Relaxed structures from a DFT study of an O vacancy in a stack of amorphous HfO2 between TiN(001) electrodes

They can include metastable forms and reference structures, such as a clean host or a free molecule. Learned potentials proposed many of the starting structures, and made any amorphous part.

A periodic cell (Hf53N65O105Ti65), relaxed in r2SCAN:
288
Lattice="10.79 0 0 0 10.79 0 -0.3902 -0.1193 27.2244" pbc="T T T"
N 4.481 1.155 0.047
Ti 5.698 5.724 0.03
N 7.776 6.145 0.048
N 1.147 6.936 0.031
N 9.424 8.643 0.005
N 0.323 0.307 0.059
Ti 2.404 0.712 0.052
Ti 6.537 1.668 0.069
N 8.628 1.984 0.067
Ti 10.691 2.301 0.097
Ti 8.165 4.06 0.07
Ti 1.62 4.926 0.057
Ti 9.85 6.551 0.084
Ti 3.24 7.339 0.054
Ti 7.321 8.137 0.067
Ti 0.746 9.034 0.104
Ti 4.877 9.877 0.078
Ti 9.07 10.769 0.117
N 2.399 0.73 2.135
Ti 4.476 1.147 2.124
N 6.542 1.571 2.14
N 10.699 2.387 2.133
Ti 1.997 2.792 2.098
N 4.056 3.226 2.086
Ti 6.123 3.63 2.092
N 8.198 4.057 2.134
Ti 10.288 4.471 2.089
N 1.572 4.873 2.109
Ti 3.626 5.302 2.076
N 5.707 5.713 2.091
Ti 7.778 6.137 2.137
N 9.86 6.542 2.143
Ti 1.149 6.943 2.145
N 3.227 7.369 2.11
Ti 5.311 7.793 2.131
N 7.369 8.209 2.124
Ti 9.443 8.61 2.08
Ti 2.813 9.447 2.052
N 4.879 9.866 2.141
Ti 6.943 10.3 2.064
Ti 0.321 0.324 2.159
Ti 8.619 1.98 2.151
N 0.738 9.03 2.159
N 9.035 10.701 2.159
Ti 10.691 2.386 4.229
N 1.978 2.803 4.224
Ti 4.048 3.226 4.199
N 6.123 3.636 4.212
Ti 8.2 4.048 4.228
N 10.28 4.466 4.223
Ti 1.576 4.876 4.203
N 3.634 5.293 4.222
Ti 5.696 5.711 4.211
N 7.788 6.128 4.234
N 1.148 6.956 4.226
Ti 3.22 7.383 4.218
N 5.301 7.788 4.215
Ti 7.381 8.222 4.246
N 9.45 8.62 4.248
Ti 0.732 9.045 4.245
N 2.812 9.45 4.24
Ti 4.884 9.859 4.239
N 6.956 10.278 4.249
N 0.319 0.318 4.272
Ti 2.398 0.718 4.258
N 4.465 1.15 4.253
Ti 6.545 1.548 4.262
N 8.617 1.975 4.255
Ti 9.866 6.548 4.255
Ti 9.03 10.687 4.286
Ti 1.958 2.802 6.347
N 4.043 3.216 6.324
Ti 6.12 3.623 6.321
N 8.201 4.043 6.327
Ti 10.292 4.465 6.334
N 5.711 5.706 6.295
Ti 7.792 6.116 6.346
N 9.867 6.535 6.347
Ti 1.129 6.958 6.302
N 3.225 7.37 6.309
Ti 5.32 7.793 6.3
N 7.386 8.201 6.331
Ti 0.314 0.331 6.388
N 2.381 0.748 6.362
Ti 4.454 1.169 6.404
N 6.542 1.556 6.351
Ti 8.609 1.982 6.368
N 10.684 2.391 6.38
N 1.558 4.879 6.356
Ti 3.643 5.264 6.384
Ti 9.465 8.608 6.396
N 0.731 9.039 6.35
Ti 2.803 9.464 6.427
N 4.883 9.866 6.351
Ti 6.957 10.267 6.424
N 9.031 10.691 6.388
Ti 5.693 5.719 8.349
Ti 3.228 7.344 8.284
Ti 2.326 0.783 8.418
Ti 6.553 1.578 8.395
Ti 4.035 3.27 8.4
N 6.117 3.626 8.389
Ti 8.201 3.989 8.377
N 10.277 4.466 8.434
Ti 9.959 6.506 8.407
N 1.162 6.967 8.414
N 5.302 7.779 8.406
Ti 7.37 8.204 8.372
Ti 0.716 8.99 8.399
Ti 4.932 9.784 8.399
Ti 9.04 10.704 8.442
Ti -0.121 2.458 8.5
N 1.952 2.822 8.458
Ti 1.511 4.881 8.473
N 3.618 5.319 8.51
N 7.8 6.107 8.458
N 2.825 9.425 8.529
N 0.314 0.337 8.607
N 4.446 1.152 8.563
N 8.582 1.965 8.557
N 9.484 8.603 8.588
N 6.961 10.239 8.659
O 10.401 2.303 10.539
O 8.202 4.081 10.466
O 5.703 5.744 10.456
O 7.579 8.143 10.471
O 0.742 9.195 10.53
O 6.551 1.367 10.568
O 1.626 5.184 10.609
Hf 7.649 6.006 10.561
O 9.844 6.471 10.585
Hf 2.836 9.261 10.611
O 2.446 0.556 10.651
Hf 4.442 1.387 10.69
O 4.027 3.305 10.653
Hf 3.73 5.292 10.652
O 8.993 10.656 10.712
O 4.85 9.991 10.762
Hf 6.916 10.034 11.008
Hf 0.296 0.55 11.141
O 3.365 7.36 11.094
Hf 9.696 8.456 11.142
Hf 8.349 2.274 11.201
Hf 0.44 5.549 12.149
O 7.88 6.162 12.615
O 8.242 8.95 12.615
O 1.25 1.299 12.782
O 4.167 1.563 12.797
O 9.551 1.563 12.82
O 7.181 3.062 12.753
O 4.082 5.339 12.782
O 10.41 7.384 12.789
O 2.526 9.193 12.826
O 10.604 9.894 12.768
O 6.929 0.236 12.895
O 1.755 3.938 13.019
O 9.882 4.273 13.014
Hf 3.704 7.358 13.148
O 5.524 8.029 13.203
Hf 3.664 3.514 13.604
O 1.72 6.543 13.568
Hf 2.763 0.344 13.701
Hf 8.881 10.629 13.742
Hf 7.845 4.517 13.755
Hf 0.34 2.758 13.905
Hf 7.3 7.651 13.886
Hf 0.702 8.459 14.131
Hf 6.067 0.788 14.693
O 6.321 5.709 14.738
O 4.404 10.358 14.739
O 2.458 2.117 14.809
O 7.322 9.345 15.013
O 8.026 1.171 15.123
O 5.088 2.507 15.087
O 3.117 7.757 15.162
O 1.745 10.071 15.178
O 9.894 9.585 15.275
O 3.4 4.477 15.407
O 0.506 4.64 15.425
O -0.101 1.56 15.497
O 8.7 3.981 15.481
Hf 2.033 5.954 15.625
O 8.369 6.787 15.599
O 0.365 7.223 15.876
Hf 3.786 9.401 16.421
Hf 9.767 5.525 16.472
Hf 9.001 2.299 16.624
Hf 3.568 2.623 16.568
Hf 6.417 6.326 16.629
Hf 0.403 10.619 16.648
O 6.218 0.011 16.683
Hf 8.035 9.622 16.898
O 5.013 7.815 16.978
O 3.342 0.67 17.062
O 9.324 0.42 17.373
O 7.357 2.424 17.684
O 10.19 3.605 17.688
O 2.153 6.369 17.681
O 2.01 9.29 17.691
O 5.077 5.215 17.783
O 7.725 5.244 17.784
O 2.386 3.607 17.944
O 7.329 7.862 17.914
O 4.944 2.548 18.026
O 10.151 9.111 17.969
O 1.048 1.086 18.088
O 10.089 6.4 18.331
O 4.502 9.833 18.439
Hf 0.832 7.749 18.518
Hf 5.968 0.829 18.619
Hf 6.401 3.842 18.757
O 7.566 10.39 18.817
Hf 3.321 5.213 18.95
Hf 2.708 0.105 19.036
Hf 0.699 2.869 19.105
Hf 5.421 8.109 19.085
Hf 8.373 6.521 19.499
Hf 9.521 10.372 19.601
O 9.77 1.585 19.767
O 3.829 7.058 19.886
O 4.462 0.963 20.133
O 6.843 2.107 20.07
O 6.401 6.599 20.077
O 0.711 10.031 20.087
O 4.724 4.221 20.224
O 8.664 8.48 20.218
O 7.651 4.526 20.301
O 1.979 1.635 20.391
O 2.094 4.357 20.386
O 1.191 7.073 20.381
O 10.368 3.807 20.543
O 5.981 9.316 20.605
O 3.069 9.641 20.736
Hf 8.566 2.776 20.874
O 9.424 6.26 21.231
Hf 3.432 2.864 21.516
Hf 0.479 5.333 21.534
Hf 5.768 5.371 21.716
Hf 1.516 -0.017 21.82
Hf 2.793 7.648 21.768
Hf 4.732 10.444 21.793
O 9.07 10.634 21.769
Hf 7.674 9.076 21.883
O 3.317 0.97 22.519
O 6.675 7.231 22.629
O 4.979 3.517 22.695
O 4.167 6.177 22.651
O 8.431 2.365 22.778
O 1.723 6.254 22.839
O 4.301 8.671 22.75
O 2.202 3.565 22.94
O 1.735 9.123 22.906
O 6.444 10.392 22.942
O 0.553 1.206 23.034
O 7.098 4.787 23.053
O 10.084 4.786 23.12
Hf 8.564 6.194 23.098
O 9.012 8.206 23.11
Hf 9.457 1.004 23.616
Hf 2.958 5.252 24.334
Hf 5.168 7.569 24.309
Hf 5.94 3.599 24.639
Hf 1.731 2.399 24.703
O 8.567 10.52 24.943
O 5.12 5.57 24.981
O 3.089 7.272 24.978
Hf 2.321 9.287 24.991
O 6.113 1.617 25.06
O 10.354 2.3 25.057
O 3.611 3.315 25.085
Hf 9.845 4.317 25.128
O 9.26 6.388 25.063
O 6.943 8.284 25.103
Hf 9.21 8.48 25.137
O 4.545 9.546 25.113
Hf 6.397 10.451 25.076
O 2.135 0.514 25.154
O 7.867 3.882 25.25
O 1.193 4.575 25.152
O 0.339 8.942 25.206
N 1.607 2.641 27.054
N 5.728 3.564 27.05
N 2.432 9.301 27.137
Ti 3.679 3.095 27.218
N 9.903 4.334 27.219
N 3.241 5.188 27.154
N 4.919 7.661 27.19
N 6.567 10.211 27.179

A periodic cell (Hf53N65O105Ti65), relaxed in r2SCAN:
288
Lattice="10.79 0 0 0 10.79 0 -0.3902 -0.1193 27.2244" pbc="T T T"
Ti 2.403 0.709 0.046
Ti 5.698 5.714 0.028
N 1.148 6.932 0.033
N 9.428 8.638 -0.002
N 0.323 0.305 0.061
N 4.479 1.152 0.053
Ti 6.537 1.668 0.068
N 8.627 1.982 0.067
Ti 10.693 2.303 0.089
Ti 8.163 4.06 0.062
Ti 1.62 4.917 0.054
N 7.774 6.142 0.053
Ti 9.851 6.547 0.084
Ti 3.241 7.334 0.051
Ti 7.319 8.132 0.065
Ti 0.752 9.031 0.101
Ti 4.872 9.873 0.075
Ti 9.072 10.765 0.112
N 2.4 0.729 2.133
Ti 4.475 1.144 2.128
N 6.542 1.571 2.138
N 10.701 2.386 2.128
Ti 2 2.793 2.099
N 4.056 3.224 2.091
Ti 6.12 3.63 2.094
N 8.199 4.055 2.129
Ti 10.291 4.471 2.09
N 1.572 4.871 2.111
Ti 3.624 5.3 2.087
N 5.708 5.711 2.094
Ti 7.782 6.133 2.143
N 9.862 6.539 2.143
Ti 1.152 6.939 2.144
N 3.228 7.365 2.114
Ti 5.311 7.789 2.131
N 7.37 8.207 2.123
Ti 9.443 8.607 2.082
Ti 2.816 9.443 2.058
N 4.881 9.863 2.14
Ti 6.943 10.3 2.072
Ti 0.324 0.324 2.162
Ti 8.621 1.981 2.152
N 0.739 9.028 2.156
N 9.037 10.7 2.151
Ti 10.693 2.389 4.224
N 1.979 2.805 4.227
Ti 4.05 3.228 4.215
N 6.125 3.637 4.216
Ti 8.202 4.049 4.23
N 10.282 4.465 4.226
Ti 1.577 4.876 4.21
N 3.636 5.293 4.226
Ti 5.699 5.712 4.223
N 7.792 6.128 4.238
N 1.151 6.955 4.231
Ti 3.221 7.382 4.227
N 5.303 7.788 4.219
Ti 7.384 8.218 4.242
N 9.451 8.618 4.247
Ti 0.735 9.042 4.246
N 2.813 9.449 4.241
Ti 4.883 9.858 4.246
N 6.959 10.278 4.239
N 0.321 0.317 4.27
Ti 2.398 0.72 4.265
N 4.466 1.15 4.251
Ti 6.545 1.55 4.256
N 8.619 1.974 4.251
Ti 9.869 6.546 4.256
Ti 9.033 10.687 4.275
N 4.046 3.22 6.333
Ti 6.125 3.624 6.327
N 8.205 4.042 6.336
Ti 10.294 4.466 6.34
N 5.716 5.71 6.308
Ti 7.798 6.115 6.348
Ti 1.132 6.96 6.314
N 3.227 7.373 6.318
Ti 5.324 7.796 6.306
N 7.391 8.201 6.345
Ti 0.315 0.332 6.38
N 2.382 0.75 6.368
Ti 4.454 1.171 6.396
N 6.544 1.554 6.352
Ti 8.612 1.981 6.356
N 10.685 2.393 6.383
Ti 1.959 2.802 6.352
N 1.563 4.882 6.369
Ti 3.645 5.271 6.381
N 9.871 6.535 6.357
Ti 9.47 8.609 6.393
N 0.733 9.04 6.354
Ti 2.801 9.468 6.42
N 4.886 9.868 6.355
Ti 6.962 10.268 6.391
N 9.034 10.69 6.391
Ti 3.234 7.347 8.295
Ti 2.33 0.787 8.429
Ti 6.556 1.538 8.406
Ti 4.048 3.294 8.406
N 6.124 3.627 8.381
Ti 8.196 3.977 8.393
N 10.284 4.464 8.438
Ti 5.711 5.736 8.363
Ti 9.956 6.504 8.429
N 1.163 6.972 8.421
N 5.31 7.792 8.408
Ti 7.382 8.228 8.401
Ti 0.718 9.001 8.405
Ti 4.938 9.8 8.399
N 8.58 1.959 8.525
Ti -0.12 2.452 8.528
N 1.953 2.826 8.46
Ti 1.521 4.882 8.503
N 3.636 5.333 8.537
N 7.805 6.106 8.48
N 2.828 9.423 8.543
Ti 9.022 10.703 8.471
N 0.316 0.337 8.571
N 4.444 1.174 8.555
N 9.488 8.605 8.566
N 6.957 10.241 8.573
O 8.185 4.04 10.45
O 5.73 5.75 10.424
O 10.384 2.297 10.513
O 7.617 8.136 10.485
O 0.748 9.218 10.523
O 2.438 0.579 10.627
O 6.532 1.289 10.584
O 4.07 3.345 10.602
O 1.667 5.188 10.589
Hf 7.687 5.971 10.623
O 9.831 6.484 10.592
Hf 4.441 1.415 10.711
Hf 3.761 5.342 10.725
Hf 2.831 9.255 10.664
O 4.796 10.036 10.674
O 8.998 10.647 10.687
O 3.426 7.388 11.126
Hf 0.3 0.579 11.195
Hf 8.316 2.212 11.239
Hf 9.703 8.495 11.16
Hf 6.777 9.874 11.283
Hf 0.525 5.584 12.176
O 5.705 8.421 12.629
O 8.312 9.023 12.633
O 7.219 3.04 12.745
O 7.674 6.131 12.678
O 1.281 1.363 12.792
O 4.17 1.64 12.782
O 9.581 1.556 12.803
O 4.216 5.428 12.824
O 10.455 7.405 12.778
O 2.616 9.269 12.823
O -0.118 9.917 12.78
O 6.957 0.269 12.95
O 9.997 4.312 12.978
O 1.885 3.998 13.067
Hf 3.984 7.483 13.259
O 1.831 6.608 13.534
Hf 2.791 0.424 13.737
Hf 3.799 3.601 13.704
Hf 8.957 10.649 13.805
Hf 7.781 4.486 13.856
Hf 7.214 7.743 13.868
Hf 0.395 2.844 13.951
Hf 0.803 8.471 14.104
O 4.437 10.32 14.713
Hf 6.101 0.755 14.768
O 2.459 2.176 14.838
O 6.185 4.846 14.987
O 7.419 9.421 15.004
O 5.031 2.395 15.143
O 8.046 1.195 15.156
O 3.074 7.834 15.157
O 1.781 10.108 15.179
O 9.971 9.558 15.276
O 8.908 3.872 15.398
O 0.567 4.62 15.431
O 8.205 6.549 15.365
O -0.082 1.527 15.483
O 3.423 4.508 15.491
Hf 2.041 5.98 15.588
O 0.322 7.177 15.819
Hf 9.751 5.495 16.419
Hf 6.237 6.244 16.388
Hf 3.813 9.399 16.432
Hf 9.041 2.276 16.65
Hf 3.541 2.607 16.609
Hf 0.421 10.602 16.639
O 6.191 -0.052 16.721
Hf 8.006 9.608 16.942
O 3.317 0.654 17.078
O 4.827 7.735 17.109
O 9.336 0.39 17.384
O 7.363 2.414 17.663
O 10.204 3.624 17.699
O 7.694 5.273 17.683
O 2.123 6.355 17.667
O 2.005 9.275 17.701
O 5.015 5.195 17.808
O 7.279 7.868 17.863
O 4.944 2.517 18.037
O 2.372 3.582 17.994
O 10.149 9.089 17.979
O 1.03 1.077 18.11
O 10.07 6.394 18.279
Hf 0.818 7.725 18.504
O 4.505 9.852 18.479
Hf 5.952 0.824 18.666
Hf 6.4 3.859 18.676
O 7.569 10.412 18.847
Hf 3.298 5.219 18.945
Hf 2.687 0.087 19.045
Hf 0.692 2.866 19.12
Hf 5.395 8.076 19.059
Hf 8.33 6.513 19.408
Hf 9.532 10.37 19.588
O 9.742 1.59 19.769
O 3.811 7.035 19.938
O 6.827 2.115 20.069
O 6.397 6.614 20.094
O 0.714 10.04 20.103
O 4.443 0.988 20.18
O 4.706 4.211 20.231
O 7.648 4.533 20.214
O 8.659 8.479 20.192
O 1.965 1.626 20.413
O 2.078 4.351 20.41
O 1.165 7.075 20.379
O 10.356 3.805 20.555
O 5.964 9.323 20.612
O 3.062 9.634 20.757
Hf 8.54 2.794 20.855
O 9.377 6.248 21.197
Hf 3.435 2.848 21.487
Hf 0.453 5.35 21.504
Hf 5.746 5.369 21.683
Hf 1.514 -0.018 21.832
Hf 2.788 7.636 21.765
Hf 7.663 9.064 21.845
Hf 4.724 10.433 21.804
O 9.069 10.621 21.783
O 3.303 0.956 22.548
O 6.658 7.237 22.648
O 4.973 3.505 22.702
O 4.168 6.169 22.665
O 8.424 2.367 22.769
O 1.718 6.235 22.828
O 4.274 8.666 22.779
O 1.714 9.114 22.92
O 0.544 1.208 23.046
O 2.218 3.543 22.951
O 7.096 4.775 23.004
O 6.443 10.379 22.954
O 10.082 4.802 23.117
Hf 8.552 6.195 23.064
O 8.999 8.203 23.105
Hf 9.438 0.991 23.589
Hf 2.956 5.234 24.308
Hf 5.174 7.556 24.302
Hf 5.935 3.593 24.604
Hf 1.724 2.385 24.67
O 5.127 5.555 24.988
O 3.085 7.256 24.988
Hf 2.325 9.275 24.969
O 8.567 10.519 24.954
O 6.114 1.615 25.071
O 10.352 2.301 25.057
O 3.612 3.307 25.098
Hf 9.844 4.315 25.107
O 9.253 6.387 25.055
O 6.942 8.281 25.119
Hf 9.209 8.473 25.12
O 4.546 9.541 25.127
Hf 6.397 10.448 25.067
O 2.13 0.504 25.164
O 7.859 3.891 25.241
O 1.195 4.561 25.153
O 0.34 8.932 25.216
N 1.606 2.637 27.069
N 5.728 3.559 27.064
N 2.432 9.296 27.135
Ti 3.677 3.092 27.21
N 9.901 4.334 27.21
N 3.242 5.182 27.174
N 4.919 7.655 27.199
N 6.566 10.209 27.181

A periodic cell (Hf53N65O105Ti65), relaxed in r2SCAN:
288
Lattice="10.79 0 0 0 10.79 0 -0.3902 -0.1193 27.2244" pbc="T T T"
Ti 5.693 5.737 0.031
N 7.768 6.159 0.049
N 1.138 6.948 0.034
N 9.419 8.655 0.002
N 0.315 0.321 0.061
Ti 2.393 0.726 0.054
N 4.471 1.168 0.052
Ti 6.527 1.682 0.076
N 8.618 1.998 0.064
Ti 10.681 2.317 0.093
Ti 8.157 4.074 0.066
Ti 1.607 4.937 0.057
Ti 9.839 6.562 0.086
Ti 3.231 7.351 0.053
Ti 7.317 8.152 0.071
Ti 0.738 9.046 0.105
Ti 4.867 9.891 0.084
Ti 9.065 10.782 0.119
N 2.391 0.743 2.137
Ti 4.467 1.16 2.128
N 6.533 1.584 2.145
N 10.691 2.4 2.132
Ti 1.988 2.805 2.101
N 4.047 3.239 2.089
Ti 6.115 3.642 2.091
N 8.19 4.07 2.13
Ti 10.279 4.483 2.087
N 1.563 4.886 2.11
Ti 3.618 5.315 2.077
N 5.699 5.726 2.091
Ti 7.77 6.149 2.138
N 9.852 6.554 2.141
Ti 1.142 6.956 2.147
N 3.22 7.381 2.112
Ti 5.304 7.806 2.133
N 7.362 8.222 2.129
Ti 9.437 8.623 2.083
Ti 2.805 9.458 2.057
N 4.872 9.879 2.146
Ti 6.936 10.313 2.07
Ti 0.313 0.337 2.16
Ti 8.611 1.993 2.151
N 0.73 9.043 2.16
N 9.028 10.714 2.161
Ti 10.684 2.399 4.231
N 1.97 2.816 4.226
Ti 4.04 3.238 4.202
N 6.115 3.649 4.211
Ti 8.193 4.06 4.226
N 10.273 4.478 4.221
Ti 1.569 4.888 4.205
N 3.627 5.305 4.223
Ti 5.689 5.724 4.212
N 7.782 6.141 4.232
N 1.142 6.968 4.227
Ti 3.213 7.395 4.22
N 5.295 7.801 4.218
Ti 7.375 8.236 4.248
Ti 0.725 9.057 4.248
N 2.805 9.462 4.243
Ti 4.877 9.872 4.242
N 0.313 0.33 4.276
Ti 2.391 0.731 4.26
N 4.457 1.162 4.258
Ti 6.538 1.56 4.262
N 8.61 1.987 4.253
Ti 9.86 6.56 4.253
N 9.444 8.632 4.251
N 6.95 10.29 4.257
Ti 9.023 10.7 4.287
Ti 1.952 2.815 6.349
N 4.037 3.229 6.327
Ti 6.112 3.635 6.32
N 8.194 4.054 6.32
Ti 10.285 4.477 6.334
N 5.705 5.719 6.293
Ti 7.786 6.131 6.343
N 9.862 6.547 6.345
Ti 1.125 6.97 6.303
N 3.219 7.382 6.312
Ti 5.314 7.807 6.304
N 7.381 8.213 6.336
Ti 0.31 0.343 6.395
N 2.376 0.759 6.365
Ti 4.448 1.18 6.411
N 6.536 1.567 6.355
Ti 8.603 1.992 6.363
N 10.678 2.404 6.381
N 1.552 4.891 6.357
Ti 3.636 5.278 6.385
Ti 9.46 8.621 6.401
N 0.727 9.051 6.352
Ti 2.8 9.476 6.429
N 4.878 9.878 6.356
Ti 6.951 10.277 6.436
N 9.026 10.702 6.394
Ti 5.684 5.731 8.343
Ti 3.223 7.355 8.295
Ti 2.325 0.802 8.419
Ti 6.551 1.59 8.4
Ti 4.034 3.278 8.4
N 6.11 3.637 8.388
Ti 8.191 3.991 8.366
N 10.269 4.478 8.434
N 7.795 6.118 8.437
Ti 9.957 6.516 8.409
N 1.158 6.977 8.416
N 5.3 7.792 8.409
Ti 7.37 8.218 8.378
Ti 0.714 8.999 8.399
Ti 4.929 9.798 8.407
Ti 9.035 10.722 8.447
N 8.578 1.972 8.534
Ti 10.653 2.473 8.498
N 1.946 2.834 8.463
Ti 1.508 4.89 8.477
N 3.614 5.326 8.511
N 2.821 9.441 8.526
N 0.311 0.354 8.623
N 4.444 1.166 8.577
N 9.479 8.617 8.6
N 6.96 10.251 8.688
O 5.699 5.757 10.439
O 10.359 2.312 10.546
O 8.164 4.071 10.451
Hf 7.652 6 10.532
O 7.594 8.158 10.518
O 0.746 9.203 10.52
O 6.548 1.382 10.604
O 1.63 5.174 10.598
O 9.836 6.487 10.562
Hf 2.836 9.266 10.611
O 2.451 0.569 10.672
Hf 4.438 1.399 10.702
O 4.022 3.314 10.686
Hf 3.736 5.305 10.656
O 4.846 10.01 10.76
O 8.995 10.665 10.765
Hf 6.903 10.037 11.012
Hf 0.321 0.588 11.11
O 3.351 7.362 11.053
Hf 9.703 8.478 11.124
Hf 8.32 2.31 11.258
Hf 0.473 5.565 12.149
O 7.847 6.04 12.552
O 10.415 7.395 12.743
O 8.302 8.981 12.724
O 1.23 1.394 12.767
O 4.196 1.552 12.843
O 4.077 5.368 12.789
O 2.561 9.2 12.807
O -0.11 9.94 12.766
O 6.972 0.221 12.935
O 9.525 1.651 12.884
O 7.205 3.05 12.858
O 9.927 4.304 12.973
O 5.61 8.058 12.981
O 1.76 3.97 13.055
Hf 3.772 7.415 13.129
Hf 3.656 3.543 13.609
O 1.741 6.609 13.586
Hf 2.679 0.352 13.69
Hf 8.988 10.71 13.718
Hf 7.333 7.552 13.75
Hf 7.907 4.536 13.875
Hf 0.3 2.826 13.986
Hf 0.653 8.441 14.121
Hf 5.944 0.856 14.587
O 6.328 5.682 14.741
O 4.378 10.384 14.661
O 2.425 2.107 14.847
O 5.074 2.553 15.103
O 8.715 6.309 15.13
O 3.373 7.717 15.146
O 9.806 9.461 15.23
O 1.723 10.018 15.152
O 7.902 0.644 15.335
O 8.973 3.629 15.338
O -0.201 1.352 15.406
O 3.437 4.471 15.42
O 0.642 4.605 15.442
O 7.006 8.348 15.544
Hf 2.151 6.014 15.607
O 0.527 7.276 15.963
Hf 9.84 5.354 16.434
Hf 3.954 9.446 16.471
Hf 3.525 2.635 16.579
Hf 6.441 6.494 16.566
O 5.95 10.633 16.59
Hf 9.077 2.152 16.707
Hf 0.398 10.454 16.661
Hf 7.818 9.721 16.836
O 3.441 0.675 17.133
O 4.94 7.807 17.189
O 9.356 0.277 17.431
O 7.298 2.378 17.497
O 7.78 5.26 17.569
O 10.196 3.495 17.689
O 2.315 6.324 17.657
O 2.087 9.261 17.688
O 5.163 5.292 17.797
O 1.067 1.034 18.006
O 4.927 2.626 18.021
O 2.378 3.598 17.974
O 7.364 7.819 18.027
O 10.271 9.024 18.016
O 10.159 6.296 18.278
Hf 0.916 7.628 18.413
Hf 5.844 0.862 18.602
Hf 6.487 3.866 18.63
O 4.526 9.834 18.554
O 7.451 10.39 18.725
Hf 3.423 5.191 18.97
Hf 2.689 0.051 19.051
Hf 0.748 2.802 19.115
Hf 5.486 8.077 19.173
Hf 8.435 6.513 19.426
Hf 9.531 10.301 19.549
O 9.747 1.548 19.681
O 6.864 2.118 19.954
O 7.878 4.484 20.033
O 3.92 6.99 20.003
O 0.697 10.107 20.121
O 4.465 1.004 20.18
O 4.828 4.216 20.224
O 6.509 6.555 20.158
O 8.666 8.507 20.23
O 1.253 7.035 20.323
O 1.986 1.618 20.376
O 2.191 4.342 20.424
O 10.463 3.714 20.582
O 5.998 9.326 20.674
Hf 8.588 2.751 20.801
O 3.058 9.639 20.764
O 9.478 6.255 21.192
Hf 3.453 2.87 21.52
Hf 0.516 5.298 21.528
Hf 5.707 5.429 21.736
Hf 1.507 -0.001 21.847
Hf 2.774 7.652 21.783
Hf 4.725 10.445 21.83
O 9.055 10.663 21.768
Hf 7.689 9.11 21.905
O 3.302 0.983 22.538
O 8.421 2.384 22.729
O 4.946 3.554 22.73
O 4.135 6.202 22.711
O 6.647 7.26 22.703
O 1.701 6.265 22.848
O 4.271 8.688 22.787
O 2.187 3.57 22.945
O 7.138 4.779 22.904
O 1.706 9.128 22.92
O 0.531 1.234 23.036
Hf 8.58 6.194 23.039
O 6.436 10.42 22.97
O 10.095 4.79 23.112
O 9.026 8.205 23.1
Hf 9.428 1.034 23.598
Hf 5.171 7.584 24.334
Hf 2.947 5.263 24.354
Hf 5.917 3.6 24.649
Hf 1.709 2.41 24.69
O 8.562 10.532 24.936
O 5.135 5.579 24.989
O 9.242 6.398 25.039
O 3.073 7.28 25.005
Hf 2.314 9.297 24.991
O 6.101 1.63 25.072
O 10.335 2.319 25.057
O 3.595 3.325 25.097
Hf 9.83 4.337 25.115
O 6.944 8.313 25.13
Hf 9.202 8.484 25.127
O 4.539 9.566 25.132
Hf 6.396 10.464 25.091
O 2.119 0.525 25.155
O 7.842 3.916 25.22
O 1.177 4.583 25.157
O 0.332 8.947 25.216
N 5.718 3.576 27.049
N 1.595 2.653 27.062
N 2.423 9.314 27.14
Ti 3.665 3.106 27.22
N 9.891 4.348 27.212
N 3.23 5.201 27.15
N 4.913 7.674 27.191
N 6.56 10.226 27.194
